Relaxed surfaces of AlPtFe2Pd2 (P2/m)

Miller indices refer to the conventional cell with roughly a = 4.5 Å, b = 2.8 Å, c = 6.6 Å, beta = 96.0°. A slab's termination, or an adsorbate's site, needn't be the most stable one. Unless it was free, the lattice is the bulk crystal's, which may come from another functional.

A (001) slab (2 Al, 4 Fe, 4 Pd and 2 Pt atoms), relaxed in r2SCAN with the first 4 atoms held:
12
Lattice="2.8138 0 0 0 4.5003 0 0 0 25.3261" pbc="T T F"
Fe 0 1.169 11.431
Pd 1.407 3.417 11.599
Pt 1.407 1.522 13.727
Al 0 3.772 13.727
Al 0 0.291 7.068
Pt 1.407 2.546 7.237
Pd 1.407 0.368 9.263
Fe 0 2.616 9.446
Pd 1.407 4.064 15.83
Fe 0 1.811 16.054
Fe 0 0.304 17.99
Pd 1.407 2.52 18.122

A (20-1) slab (6 Al, 12 Fe, 12 Pd and 6 Pt atoms, net moment 0.2 μB), relaxed in r2SCAN:
36
Lattice="2.8138 0 0 0 13.5215 0 0 0 25.5883" pbc="T T F"
Fe 0 4.323 7.104
Pd 1.407 11.216 7.162
Pd 1.407 2.016 7.401
Fe 0 8.902 7.427
Al 0 13.382 7.381
Pt 1.407 6.539 7.483
Fe 0 10.623 9.247
Pd 1.407 4.055 9.304
Fe 0 1.749 9.619
Al 0 6.232 9.557
Pt 1.407 12.93 9.576
Pd 1.407 8.409 9.657
Fe 0 3.4 11.475
Pd 1.407 10.383 11.551
Pt 1.407 5.708 11.683
Al 0 12.515 11.734
Pd 1.407 1.144 11.843
Fe 0 8.058 11.878
Pd 1.407 3.084 13.746
Fe 0 9.692 13.71
Al 0 5.235 13.854
Pt 1.407 12.042 13.905
Pd 1.407 7.367 14.038
Fe 0 0.828 14.113
Pd 1.407 9.34 15.931
Fe 0 2.479 15.969
Pt 1.407 4.82 16.013
Al 0 11.518 16.032
Pd 1.407 0.173 16.284
Fe 0 7.126 16.342
Pt 1.407 11.21 18.106
Pd 1.407 2.212 18.187
Al 0 4.367 18.207
Fe 0 8.848 18.161
Pd 1.407 6.534 18.427
Fe 0 13.427 18.484

A (111) slab (10 Al, 20 Fe, 20 Pd and 10 Pt atoms), relaxed in r2SCAN:
60
Lattice="5.3076 0 0 1.7486 14.2934 0 0 0 23.2773" pbc="T T F"
Al 1.748 1.082 7.182
Fe 5.45 3.58 7.165
Fe 4.187 5.828 7.203
Al 2.622 8.229 7.182
Fe 6.325 10.727 7.165
Fe 5.061 12.974 7.203
Pd 2.799 3.441 7.264
Pd 3.673 10.588 7.264
Pt 4.409 1.141 7.379
Pd 1.532 5.888 7.385
Pt 5.283 8.288 7.379
Pd 2.407 13.035 7.385
Pd 1.003 2.344 9.341
Pd 1.877 9.491 9.341
Pd 5.017 4.763 9.422
Al 0.875 7.127 9.432
Pt 3.506 7.133 9.438
Pd 5.891 11.91 9.422
Al 1.749 14.274 9.432
Pt 4.38 14.28 9.438
Fe 3.619 2.481 9.49
Fe 2.372 4.63 9.518
Fe 4.493 9.628 9.49
Fe 3.246 11.777 9.518
Pd 4.862 1.408 11.544
Pd 5.736 8.555 11.544
Fe 2.232 1.553 11.633
Fe 0.966 3.743 11.645
Pt 2.036 6.221 11.639
Al 4.69 6.221 11.639
Fe 3.106 8.7 11.633
Fe 1.841 10.89 11.645
Pt 2.911 13.368 11.639
Al 5.564 13.368 11.639
Pd 3.644 3.888 11.734
Pd 4.518 11.034 11.734
Fe 0.827 0.666 13.759
Fe 4.887 2.815 13.787
Al 3.198 5.315 13.845
Pt 5.875 5.31 13.84
Fe 1.701 7.812 13.759
Fe 5.761 9.961 13.787
Al 4.072 12.462 13.845
Pt 6.749 12.456 13.84
Pd 3.489 0.533 13.855
Pd 2.196 2.952 13.937
Pd 4.363 7.679 13.855
Pd 3.07 10.099 13.937
Pt 4.097 4.155 15.899
Pd 2.54 6.555 15.893
Pt 4.972 11.302 15.899
Pd 3.415 13.701 15.893
Pd 0.399 1.855 16.014
Pd 1.274 9.001 16.014
Fe 3.056 1.716 16.112
Al 1.451 4.214 16.095
Fe 5.193 6.615 16.074
Fe 3.93 8.863 16.112
Al 2.325 11.36 16.095
Fe 6.067 13.762 16.074

A (100) slab (6 Al, 12 Fe, 12 Pd and 6 Pt atoms), relaxed in r2SCAN with the first 12 atoms held:
36
Lattice="2.8138 0 0 0 13.2547 0 0 0 26.6525" pbc="T T F"
Pd 1.407 2.571 11.613
Pd 1.407 9.198 11.613
Al 0 0.494 12.2
Al 0 7.122 12.2
Pd 1.407 5.045 12.787
Pd 1.407 11.673 12.787
Fe 0 2.986 13.833
Fe 0 9.613 13.833
Pt 1.407 0.742 14.436
Pt 1.407 7.369 14.436
Fe 0 5.125 15.039
Fe 0 11.753 15.039
Pd 1.407 1.964 7.151
Pd 1.407 8.591 7.151
Al 0 0.005 7.817
Al 0 6.633 7.817
Pd 1.407 4.545 8.273
Pd 1.407 11.172 8.273
Fe 0 2.444 9.297
Fe 0 9.071 9.297
Pt 1.407 0.201 10.05
Pt 1.407 6.828 10.05
Fe 0 4.576 10.509
Fe 0 11.204 10.509
Pd 1.407 3.072 16.117
Pd 1.407 9.7 16.117
Al 0 0.971 16.611
Al 0 7.598 16.611
Pd 1.407 5.511 17.276
Pd 1.407 12.138 17.276
Fe 0 3.647 18.475
Fe 0 10.274 18.475
Pt 1.407 1.466 18.657
Pt 1.407 8.093 18.657
Fe 0 5.978 19.431
Fe 0 12.605 19.431
